Relaxed surfaces of La17Se24 (I-4)

Miller indices refer to the conventional cell with roughly a = 9.1 Å, c = 27.3 Å. A slab's termination, or an adsorbate's site, needn't be the most stable one. Unless it was free, the lattice is the bulk crystal's, which may come from another functional.

A (101) slab (La17Se24), relaxed in RPBE with the first 14 atoms held:
41
Lattice="9.2107 0 0 -4.6053 14.5131 0 0 0 23.5244" pbc="T T F"
Se -2.986 11.89 10.65
La 1.207 7.664 11.007
Se 6.212 3.41 11.303
La 0 3.622 12.08
La 2.233 0.034 12.171
Se 3.923 8.971 12.152
Se -1.635 6.461 12.335
Se 0.669 13.729 12.3
La 3.476 12.084 12.544
Se 2.999 2.985 12.572
Se 0.659 10.241 12.57
Se 8.476 0.566 12.704
La -2.3 9.423 12.748
La 4.605 5.768 12.798
Se 5.842 3.208 7.842
La -3.466 13.646 8.43
Se 1.65 9.323 8.621
Se 3.873 0.041 9.079
La 6.913 5.613 9.313
Se 3.055 12.569 9.268
La 4.454 9.652 9.362
La 3.361 3.314 9.485
Se 0.635 5.102 9.517
Se -1.827 8.725 9.618
Se 0.645 1.626 9.686
La 6.78 0.883 9.808
Se 4.032 6.305 9.811
La 0.153 11.624 9.888
Se 1.675 6.076 13.859
La 6.053 1.833 13.994
Se -2.976 12.094 14.044
La 2.439 8.906 14.84
La -0.173 12.173 14.923
Se 5.311 7.871 15.046
Se -0.537 3.336 15.188
La -1.428 6.265 15.271
Se 3.66 0.589 15.434
La 2.445 3.28 15.389
Se 2.673 11.773 15.43
Se 5.199 4.323 15.464
Se -0.434 9.079 15.749

A (101) slab (La17Se24), relaxed in RPBE with the first 20 atoms held:
41
Lattice="9.2107 0 0 -4.6053 14.5131 0 0 0 23.5244" pbc="T T F"
Se 5.842 3.208 6.592
La -3.466 13.646 7.18
Se 1.65 9.323 7.371
Se 3.873 0.041 7.829
Se 3.055 12.569 8.018
La 6.913 5.613 8.063
La 4.454 9.652 8.112
La 3.361 3.314 8.235
Se 0.635 5.102 8.267
Se 0.645 1.626 8.436
Se -1.827 8.725 8.368
La 6.78 0.883 8.558
Se 4.032 6.305 8.561
La 0.153 11.624 8.638
Se -2.986 11.89 9.4
La 1.207 7.664 9.757
Se 6.212 3.41 10.053
La 0 3.622 10.83
La 2.233 0.034 10.921
Se 3.923 8.971 10.902
Se -1.605 6.444 11.125
Se 0.683 13.756 11.055
Se 3.008 2.974 11.194
Se 0.62 10.245 11.263
La 3.461 12.176 11.299
Se 8.544 0.642 11.489
La 4.558 5.817 11.606
La -2.349 9.424 11.635
Se 1.67 6.073 12.629
La 6.08 1.86 12.744
Se -3.002 12.127 12.819
La 2.407 8.936 13.567
La -0.182 12.199 13.648
Se 5.267 7.879 13.86
Se -0.547 3.345 13.972
La -1.454 6.243 14.047
La 2.43 3.266 14.055
Se 3.664 0.602 14.152
Se 5.179 4.328 14.211
Se 2.656 11.791 14.174
Se -0.479 9.098 14.457

A (101) slab with H added as an adsorbate (HLa17Se24), relaxed in RPBE with the first 25 atoms held:
42
Lattice="9.2107 0 0 -4.6053 14.5131 0 0 0 23.5244" pbc="T T F"
Se -0.434 9.079 6.526
Se 3.66 0.589 6.841
Se 5.199 4.323 6.811
Se 2.673 11.773 6.844
La 2.445 3.28 6.885
La -1.428 6.265 7.004
Se -0.537 3.336 7.087
Se 5.311 7.871 7.228
La 2.439 8.906 7.434
La -0.173 12.173 7.352
Se -2.976 12.094 8.23
La 6.053 1.833 8.28
Se 1.675 6.076 8.415
La 4.605 5.768 9.477
La -2.3 9.423 9.526
Se 8.476 0.566 9.571
Se 2.999 2.985 9.702
Se 0.659 10.241 9.704
La 3.476 12.084 9.731
Se -1.635 6.461 9.939
Se 0.669 13.729 9.975
La 2.233 0.034 10.103
Se 3.923 8.971 10.122
La 0 3.622 10.195
Se 6.212 3.41 10.972
La 1.232 7.634 11.49
Se -2.899 11.862 11.586
La 0.157 11.574 12.415
La 6.784 0.881 12.452
Se 4.028 6.272 12.48
Se 0.67 1.553 12.575
Se -1.727 8.698 12.655
La 3.338 3.278 12.804
Se 0.62 5.041 12.817
Se 3.054 12.568 12.87
La 6.899 5.582 12.97
La 4.605 9.768 13.104
Se -0.716 14.497 13.22
Se 1.749 9.359 13.756
La -3.435 13.479 13.918
Se 5.844 3.164 14.424
H 5.451 11.3 14.652

A (101) slab with H added as an adsorbate (HLa17Se24), relaxed in RPBE with the first 20 atoms held:
42
Lattice="9.2107 0 0 -4.6053 14.5131 0 0 0 23.5244" pbc="T T F"
Se 5.842 3.208 6.592
La -3.466 13.646 7.18
Se 1.65 9.323 7.371
Se 3.873 0.041 7.829
Se 3.055 12.569 8.018
La 6.913 5.613 8.063
La 4.454 9.652 8.112
La 3.361 3.314 8.235
Se 0.635 5.102 8.267
Se 0.645 1.626 8.436
Se -1.827 8.725 8.368
La 6.78 0.883 8.558
Se 4.032 6.305 8.561
La 0.153 11.624 8.638
Se -2.986 11.89 9.4
La 1.207 7.664 9.757
Se 6.212 3.41 10.053
La 0 3.622 10.83
La 2.233 0.034 10.921
Se 3.923 8.971 10.902
Se 0.641 13.726 11.042
Se -1.548 6.428 11.174
Se 2.976 2.981 11.267
Se 0.626 10.247 11.272
La 3.425 12.161 11.306
Se 8.469 0.598 11.386
La 4.645 5.827 11.651
La -2.335 9.385 11.712
Se 1.705 6.109 12.487
La 5.928 1.835 12.712
Se -3.02 12.118 12.808
La 2.463 8.938 13.606
La -0.213 12.245 13.678
Se -0.635 3.176 13.76
Se 5.334 7.848 13.883
Se 3.523 0.651 14.093
La 2.268 3.595 14.247
Se 5.173 4.315 14.219
La -1.131 6.135 14.182
Se 2.636 11.81 14.177
Se -0.426 9.11 14.455
H 0.87 5.271 15.295

A (101) slab with N added as an adsorbate (La17NSe24), relaxed in RPBE with the first 25 atoms held:
42
Lattice="9.2107 0 0 -4.6053 14.5131 0 0 0 23.5244" pbc="T T F"
Se -0.434 9.079 6.526
Se 3.66 0.589 6.841
Se 5.199 4.323 6.811
Se 2.673 11.773 6.844
La 2.445 3.28 6.885
La -1.428 6.265 7.004
Se -0.537 3.336 7.087
Se 5.311 7.871 7.228
La 2.439 8.906 7.434
La -0.173 12.173 7.352
Se -2.976 12.094 8.23
La 6.053 1.833 8.28
Se 1.675 6.076 8.415
La 4.605 5.768 9.477
La -2.3 9.423 9.526
Se 8.476 0.566 9.571
Se 2.999 2.985 9.702
Se 0.659 10.241 9.704
La 3.476 12.084 9.731
Se -1.635 6.461 9.939
Se 0.669 13.729 9.975
La 2.233 0.034 10.103
Se 3.923 8.971 10.122
La 0 3.622 10.195
Se 6.212 3.41 10.972
Se -3.146 12.011 11.487
La 1.391 7.878 11.654
La 6.729 0.79 12.432
Se 4.041 6.18 12.445
Se 0.65 1.646 12.523
Se 0.633 5.118 12.738
Se -1.762 8.613 12.695
La 3.301 3.268 12.867
La 6.892 5.562 12.992
Se 3.848 0.124 13.178
La -0.627 11.301 13.43
La 4.922 10.152 13.549
Se 3.061 12.757 13.464
Se 1.872 9.412 14.003
La -3.403 13.624 14.18
Se 5.843 3.179 14.431
N -2.636 11.53 14.482

A (101) slab with N added as an adsorbate (La17NSe24), relaxed in RPBE with the first 25 atoms held:
42
Lattice="9.2107 0 0 -4.6053 14.5131 0 0 0 23.5244" pbc="T T F"
Se -0.434 9.079 6.526
Se 3.66 0.589 6.841
Se 5.199 4.323 6.811
Se 2.673 11.773 6.844
La 2.445 3.28 6.885
La -1.428 6.265 7.004
Se -0.537 3.336 7.087
Se 5.311 7.871 7.228
La 2.439 8.906 7.434
La -0.173 12.173 7.352
Se -2.976 12.094 8.23
La 6.053 1.833 8.28
Se 1.675 6.076 8.415
La 4.605 5.768 9.477
La -2.3 9.423 9.526
Se 8.476 0.566 9.571
Se 2.999 2.985 9.702
Se 0.659 10.241 9.704
La 3.476 12.084 9.731
Se -1.635 6.461 9.939
Se 0.669 13.729 9.975
La 2.233 0.034 10.103
Se 3.923 8.971 10.122
La 0 3.622 10.195
Se 6.212 3.41 10.972
La 1.332 7.751 11.61
Se -2.898 11.957 11.573
Se 4.024 6.169 12.434
La 6.813 0.896 12.455
Se 0.705 1.61 12.511
La 0.098 11.56 12.479
Se -1.631 8.694 12.593
Se 0.62 5.061 12.764
Se 2.988 12.63 12.806
La 3.343 3.233 12.892
La 6.912 5.67 12.969
Se 3.963 0.082 13.209
La 4.789 10.021 13.51
Se 1.728 9.453 13.844
La -3.425 13.422 14.245
Se 5.9 3.241 14.42
N -3.632 11.468 14.837

A (101) slab (La17Se24), relaxed in RPBE with the first 25 atoms held:
41
Lattice="9.2107 0 0 -4.6053 14.5131 0 0 0 23.5244" pbc="T T F"
Se -0.434 9.079 6.526
Se 3.66 0.589 6.841
Se 5.199 4.323 6.811
Se 2.673 11.773 6.844
La 2.445 3.28 6.885
La -1.428 6.265 7.004
Se -0.537 3.336 7.087
Se 5.311 7.871 7.228
La 2.439 8.906 7.434
La -0.173 12.173 7.352
Se -2.976 12.094 8.23
La 6.053 1.833 8.28
Se 1.675 6.076 8.415
La 4.605 5.768 9.477
La -2.3 9.423 9.526
Se 8.476 0.566 9.571
Se 2.999 2.985 9.702
Se 0.659 10.241 9.704
La 3.476 12.084 9.731
Se -1.635 6.461 9.939
Se 0.669 13.729 9.975
La 2.233 0.034 10.103
Se 3.923 8.971 10.122
La 0 3.622 10.195
Se 6.212 3.41 10.972
La 1.186 7.617 11.471
Se -2.853 11.835 11.671
La 6.818 0.869 12.447
La 0.213 11.641 12.386
Se 4.017 6.301 12.484
Se 0.672 1.596 12.574
Se -1.781 8.666 12.699
La 3.375 3.285 12.793
Se 0.621 5.037 12.823
La 4.5 9.635 12.908
La 6.897 5.575 12.972
Se 3.126 12.559 12.963
Se 3.918 0.045 13.205
Se 1.703 9.359 13.746
La -3.409 13.624 13.842
Se 5.851 3.184 14.443
